Relaxed point defects in F2LiAgBa2Te2 (P-4m2)

Each is one defect in a periodic cell, named by the atoms that it adds and removes. Nearby atoms may have rearranged, and its site needn't be the most stable one. Unless it was free, the lattice is the bulk crystal's, which may come from another functional.

O in place of one F atom (Ag6Ba12F11Li6OTe12, charge -1), loosely relaxed in r2SCAN:
48
Lattice="-4.5412 9.0824 0 -4.5412 0 -9.6783 -9.0824 -9.0824 0" pbc="T T T"
F -9.099 0.006 -9.654
O -4.545 0.007 -9.677
F -15.835 2.321 -9.673
F -13.61 0.004 -9.65
Ba -13.625 -6.912 -8.338
Ba -13.615 -2.289 -8.254
Ba -9.084 2.291 -8.267
Ba -9.075 6.921 -8.345
Ba -9.089 -2.266 -8.247
Ba -13.61 2.277 -8.247
Te -11.339 -4.547 -6.557
Te -6.825 4.542 -6.558
Te -11.358 4.555 -6.553
Te -15.871 -0.004 -6.512
Te -11.352 0.001 -6.529
Te -6.849 0.003 -6.497
Ag -9.077 -4.509 -4.869
Ag -4.542 0 -4.863
Ag -4.554 4.516 -4.873
Li -11.362 -6.807 -4.84
Li -11.349 -2.279 -4.838
Li -6.808 -2.275 -4.836
Ag -13.612 0.008 -4.818
Ag -9.099 0.007 -4.823
Li -11.347 2.286 -4.839
Li -6.816 2.292 -4.842
Ag -9.081 4.551 -4.84
Li -6.823 6.8 -4.847
Te -9.075 -6.771 -3.167
Te -13.623 -2.281 -3.163
Te -9.082 -2.252 -3.13
Te -4.541 -2.248 -3.124
Te -4.548 2.245 -3.134
Te -9.089 2.265 -3.12
Ba -11.359 -4.542 -1.429
Ba -6.814 -4.535 -1.428
Ba -6.814 0.012 -1.417
Ba -2.157 0.011 -1.352
Ba -6.814 4.54 -1.44
Ba -11.468 0.001 -1.348
F -9.075 -4.536 -0.026
F -4.541 -4.534 0
F -11.295 -2.317 0
F -6.807 -2.265 -0.001
F -2.327 -2.316 -0.003
F -6.814 2.278 -0.001
F -2.321 2.322 0
F -4.557 4.547 -0.032

O in place of one F atom (Ag6Ba12F11Li6OTe12, charge +1), loosely relaxed in r2SCAN:
48
Lattice="-4.5412 9.0824 0 -4.5412 0 -9.6783 -9.0824 -9.0824 0" pbc="T T T"
F -6.911 2.302 -9.677
F -11.341 -2.301 -9.628
F -15.975 -2.243 -9.618
F -13.587 -0.031 -9.627
F -9.121 -0.044 -9.616
F -11.344 2.254 -9.643
F -13.591 4.538 -9.636
F -9.122 4.521 -9.611
F -11.297 6.805 -9.607
Ba -13.626 -6.818 -8.415
Ba -13.631 -2.294 -8.235
Ba -9.068 -2.304 -8.228
Ba -13.598 2.25 -8.221
Ba -9.091 2.217 -8.213
Ba -9.09 6.67 -8.1
Te -15.944 -0.023 -6.566
Te -6.749 -0.041 -6.589
Te -11.379 -4.631 -6.482
Te -11.365 -0.052 -6.485
Te -6.779 4.482 -6.525
Te -11.359 4.416 -6.416
Ag -9.123 -4.249 -5.006
Ag -9.037 -0.058 -4.869
Li -6.768 2.214 -4.854
Li -11.511 -6.916 -4.841
Li -11.404 -2.298 -4.801
Li -6.784 -2.278 -4.811
Ag -13.664 0.045 -4.804
Ag -4.55 -0.019 -4.816
Li -11.238 2.126 -4.777
Ag -9.019 4.492 -4.806
Ag -4.561 4.559 -4.764
Li -6.802 6.781 -4.833
Te -9.063 -2.315 -3.085
Te -4.539 -2.3 -3.132
Te -13.647 -2.233 -3.094
Te -9.027 2.213 -3.125
Te -4.569 2.243 -3.093
Te -9.089 -6.885 -2.93
Ba -11.424 -4.502 -1.38
Ba -6.746 -4.521 -1.408
Ba -11.249 -0.016 -1.433
Ba -6.802 -0.02 -1.389
Ba -2.382 -0.031 -1.426
Ba -6.81 4.532 -1.4
O -9.086 -7.994 -1.242
F -9.083 -4.524 -0.041
F -11.249 2.306 -0.001
